Relaxed structures: Pnma SrHfO3(010) on Pbca PdSe2(001)

1 cell of SrHfO3(010) on 1 of PdSe2(001), with [001] along [100]; the film is strained by +2.1% and +0.3% in the plane and −0.5% along its normal. The learned potential PET-MAD placed the film on the substrate, for up to three pairs of terminations. DFT then relaxed up to 6 Å on each side of the interface, with the rest of the substrate held and the rest of the film rigid, and the same atoms of each slab alone.

The interface (10 Hf, 30 O, 12 Pd, 24 Se and 10 Sr atoms), relaxed in r2SCAN+rVV10:
86
Lattice="5.7768 0 0 0 5.9009 0 0 0 56" pbc="T T F"
Se 3.528 2.279 7.175
Se 5.144 5.23 7.176
Pd 2.916 0.036 7.961
Pd 5.754 2.988 7.965
Se 0.643 0.716 8.62
Se 2.252 3.667 8.62
Se 3.531 0.692 10.986
Se 5.135 3.641 10.987
Pd 0 0 11.691
Pd 2.888 2.95 11.691
Se 0.646 2.25 12.413
Se 2.242 5.2 12.413
Se 3.534 2.25 14.842
Se 5.131 5.2 14.842
Pd 2.888 0 15.564
Pd 0 2.95 15.564
Se 0.646 0.701 16.286
Se 2.242 3.651 16.286
Se 3.534 0.701 18.714
Se 5.131 3.651 18.714
Pd 0 0 19.436
Pd 2.888 2.95 19.436
Se 0.646 2.25 20.158
Se 2.242 5.2 20.158
Se 3.534 2.25 22.587
Se 5.131 5.2 22.587
Pd 2.888 0 23.309
Pd 0 2.95 23.309
Se 0.646 0.7 24.028
Se 2.243 3.651 24.028
Se 3.54 0.692 26.466
Se 5.131 3.643 26.466
Pd 2.906 2.926 27.197
Pd 5.766 5.876 27.197
Se 0.668 2.218 27.882
Se 2.227 5.168 27.882
O 4.346 1.276 30.414
O 4.328 4.227 30.415
Hf 5.719 2.778 30.669
Hf 2.955 5.728 30.669
O 1.465 1.298 30.866
O 1.432 4.249 30.867
Sr 2.841 2.814 32.493
Sr 0.057 5.764 32.493
O 5.394 2.713 32.611
O 3.28 5.664 32.612
O 1.611 1.433 34.335
O 1.288 4.384 34.336
Hf 0.01 2.728 34.647
Hf 2.888 5.679 34.647
O 4.493 1.116 34.94
O 4.182 4.067 34.94
Sr 2.925 2.582 36.656
O 0.403 2.843 36.656
Sr 5.75 5.532 36.657
O 2.495 5.796 36.656
O 4.511 1.089 38.394
O 4.164 4.042 38.394
Hf 0.005 2.739 38.682
Hf 2.893 5.69 38.683
O 1.625 1.441 38.971
O 1.273 4.389 38.969
O 5.383 2.633 40.709
Sr 2.862 2.897 40.709
O 3.291 5.583 40.709
Sr 0.036 5.847 40.71
O 1.626 1.441 42.448
O 1.276 4.387 42.447
Hf 0.005 2.739 42.736
Hf 2.893 5.69 42.736
O 4.512 1.089 43.024
O 4.166 4.043 43.026
Sr 2.921 2.565 44.733
Sr 5.755 5.514 44.734
O 0.407 2.847 44.754
O 2.493 5.8 44.754
O 4.569 1.033 46.52
O 4.104 3.983 46.522
Hf 0.019 2.768 46.825
Hf 2.877 5.72 46.826
O 1.689 1.509 47.071
O 1.208 4.459 47.069
Sr 5.667 0.053 48.64
Sr 3.01 3.001 48.641
O 5.393 2.558 48.801
O 3.28 5.508 48.801

The strained slab of Pnma SrHfO3(010) alone (10 Hf, 30 O and 10 Sr atoms), relaxed in r2SCAN+rVV10:
50
Lattice="5.7768 0 0 0 5.9009 0 0 0 32" pbc="T T F"
O 4.358 1.234 6.814
O 4.32 4.185 6.819
Hf 5.726 2.733 7.061
Hf 2.952 5.684 7.061
O 1.466 1.269 7.239
O 1.433 4.219 7.24
Sr 2.846 2.776 8.851
Sr 0.054 5.727 8.85
O 5.406 2.691 8.982
O 3.27 5.646 8.983
O 1.614 1.413 10.715
O 1.286 4.363 10.714
Hf 0.014 2.704 11.025
Hf 2.885 5.655 11.025
O 4.492 1.095 11.311
O 4.183 4.045 11.309
Sr 2.925 2.561 13.03
O 0.404 2.821 13.03
Sr 5.75 5.51 13.03
O 2.495 5.774 13.03
O 4.511 1.067 14.768
O 4.164 4.02 14.768
Hf 0.005 2.717 15.056
Hf 2.893 5.668 15.057
O 1.625 1.419 15.345
O 1.274 4.367 15.343
O 5.383 2.611 17.083
Sr 2.862 2.875 17.083
O 3.291 5.562 17.083
Sr 0.036 5.825 17.084
O 1.626 1.419 18.822
O 1.276 4.365 18.821
Hf 0.005 2.717 19.11
Hf 2.893 5.668 19.11
O 4.513 1.067 19.398
O 4.166 4.021 19.4
Sr 2.921 2.543 21.107
O 0.407 2.825 21.128
Sr 5.756 5.492 21.108
O 2.493 5.778 21.128
O 4.569 1.011 22.894
O 4.105 3.961 22.896
Hf 0.019 2.747 23.199
Hf 2.877 5.698 23.2
O 1.689 1.487 23.445
O 1.208 4.437 23.443
Sr 5.668 0.031 25.014
Sr 3.01 2.979 25.015
O 5.393 2.536 25.175
O 3.28 5.486 25.175

The interface (10 Hf, 30 O, 12 Pd, 24 Se and 10 Sr atoms), relaxed in r2SCAN+rVV10:
86
Lattice="5.7768 0 0 0 5.9009 0 0 0 56" pbc="T T F"
Se 3.528 2.279 7.186
Se 5.144 5.23 7.187
Pd 2.916 0.036 7.972
Pd 5.754 2.988 7.976
Se 0.643 0.716 8.631
Se 2.252 3.667 8.631
Se 3.531 0.692 10.997
Se 5.135 3.641 10.998
Pd 0 0 11.702
Pd 2.888 2.95 11.702
Se 0.646 2.25 12.424
Se 2.242 5.2 12.424
Se 3.534 2.25 14.853
Se 5.131 5.2 14.853
Pd 2.888 0 15.575
Pd 0 2.95 15.575
Se 0.646 0.701 16.297
Se 2.242 3.651 16.297
Se 3.534 0.701 18.726
Se 5.131 3.651 18.726
Pd 0 0 19.447
Pd 2.888 2.95 19.447
Se 0.646 2.25 20.169
Se 2.242 5.2 20.169
Se 3.534 2.25 22.598
Se 5.131 5.2 22.598
Pd 2.888 0 23.32
Pd 0 2.95 23.32
Se 0.644 0.7 24.04
Se 2.242 3.651 24.038
Se 3.499 0.708 26.448
Se 5.112 3.657 26.465
Pd 2.87 2.942 27.18
Pd 5.752 5.887 27.183
Se 0.629 2.232 27.89
Se 2.228 5.184 27.921
O 4.874 0.652 30.442
O 2.739 3.615 30.433
Sr 2.479 1.106 30.616
Sr 5.155 4.054 30.556
O 0.676 2.568 32.172
O 1.165 5.515 32.181
Hf 5.27 0.87 32.414
Hf 2.35 3.826 32.423
O 3.584 2.095 32.718
O 4.031 5.043 32.716
Sr 2.396 0.664 34.502
O 5.651 0.934 34.478
Sr 5.22 3.612 34.493
O 1.965 3.884 34.478
O 3.636 2.139 36.21
O 3.983 5.087 36.21
Hf 5.254 0.835 36.498
Hf 2.365 3.787 36.499
O 0.746 2.486 36.785
O 1.097 5.438 36.787
O 4.855 0.73 38.525
Sr 2.334 0.994 38.525
O 2.764 3.68 38.525
Sr 5.285 3.943 38.526
O 0.749 2.483 40.263
O 1.099 5.438 40.264
Hf 5.254 0.835 40.552
Hf 2.365 3.787 40.552
O 3.639 2.139 40.842
O 3.985 5.086 40.84
Sr 2.397 0.679 42.578
O 5.652 0.94 42.578
Sr 5.222 3.628 42.579
O 1.967 3.892 42.579
O 3.636 2.139 44.316
O 3.983 5.087 44.316
Hf 5.263 0.816 44.586
Hf 2.352 3.767 44.588
O 0.733 2.499 44.885
O 1.11 5.45 44.887
O 4.897 0.801 46.626
O 2.726 3.743 46.626
Sr 2.326 0.881 46.766
Sr 5.293 3.83 46.769
O 0.905 2.326 48.385
O 0.942 5.278 48.384
Hf 5.2 0.843 48.553
Hf 2.42 3.792 48.553
O 3.794 2.294 48.782
O 3.83 5.243 48.773

The strained slab of Pnma SrHfO3(010) alone (10 Hf, 30 O and 10 Sr atoms), relaxed in r2SCAN+rVV10:
50
Lattice="5.7768 0 0 0 5.9009 0 0 0 32" pbc="T T F"
O 4.856 0.652 6.828
O 2.737 3.602 6.828
Sr 2.465 1.097 6.994
Sr 5.129 4.048 6.996
O 0.664 2.555 8.562
O 1.152 5.505 8.56
Hf 5.254 0.862 8.806
Hf 2.338 3.812 8.806
O 3.563 2.071 9.105
O 4.03 5.021 9.105
Sr 2.381 0.653 10.896
O 5.639 0.924 10.867
Sr 5.212 3.603 10.896
O 1.953 3.876 10.867
O 3.623 2.129 12.601
O 3.97 5.077 12.601
Hf 5.241 0.826 12.89
Hf 2.352 3.777 12.891
O 0.733 2.476 13.177
O 1.084 5.429 13.179
O 4.842 0.72 14.917
Sr 2.321 0.984 14.917
O 2.75 3.671 14.917
Sr 5.272 3.934 14.918
O 0.736 2.474 16.655
O 1.085 5.429 16.656
Hf 5.241 0.826 16.944
Hf 2.352 3.777 16.944
O 3.625 2.13 17.234
O 3.972 5.077 17.231
Sr 2.384 0.67 18.97
O 5.639 0.93 18.97
Sr 5.209 3.619 18.971
O 1.954 3.883 18.971
O 3.623 2.129 20.708
O 3.97 5.077 20.708
Hf 5.25 0.806 20.978
Hf 2.339 3.758 20.98
O 0.72 2.49 21.276
O 1.097 5.441 21.279
O 4.884 0.792 23.018
O 2.713 3.734 23.017
Sr 2.312 0.872 23.158
Sr 5.28 3.821 23.161
O 0.892 2.317 24.777
O 0.929 5.269 24.776
Hf 5.187 0.834 24.945
Hf 2.407 3.783 24.945
O 3.781 2.285 25.174
O 3.817 5.234 25.165
